Relaxed surfaces of MgTiSb2O8 (Cmmm)

Miller indices refer to the conventional cell with roughly a = 6.7 Å, b = 6.5 Å, c = 6.2 Å. A slab's termination, or an adsorbate's site, needn't be the most stable one. Unless it was free, the lattice is the bulk crystal's, which may come from another functional.

A (100) slab (4 Mg, 32 O, 8 Sb and 4 Ti atoms), relaxed in r2SCAN:
48
Lattice="6.1368 0 0 0 6.4719 0 0 0 27.3753" pbc="T T F"
O 0 0 7.251
O 3.068 0 7.283
Sb 1.527 0 8.48
Sb 4.61 0 8.48
O 1.632 1.992 8.571
O 4.505 1.992 8.571
O 1.632 4.48 8.571
O 4.505 4.48 8.571
Mg 0 3.236 8.785
Ti 3.068 3.236 8.862
O 0 0 9.821
O 3.068 0 9.921
O 3.068 3.236 10.743
O 0 3.236 10.804
Mg 0 0 11.891
Ti 3.068 0 11.852
O 1.625 1.287 11.994
O 4.511 1.287 11.994
O 1.625 5.185 11.994
O 4.511 5.185 11.994
Sb 1.519 3.236 12.102
Sb 4.618 3.236 12.102
O 0 3.236 13.372
O 3.068 3.236 13.359
O 0 0 14.003
O 3.068 0 14.017
Sb 1.519 0 15.273
Sb 4.618 0 15.273
O 1.625 1.949 15.381
O 4.511 1.949 15.381
O 1.625 4.523 15.381
O 4.511 4.523 15.381
Mg 0 3.236 15.484
Ti 3.068 3.236 15.523
O 0 0 16.571
O 3.068 0 16.632
O 3.068 3.236 17.454
O 0 3.236 17.554
Ti 3.068 0 18.513
Mg 0 0 18.59
O 1.632 1.244 18.805
O 4.505 1.244 18.805
O 1.632 5.228 18.805
O 4.505 5.228 18.805
Sb 1.527 3.236 18.895
Sb 4.61 3.236 18.895
O 0 3.236 20.125
O 3.068 3.236 20.092
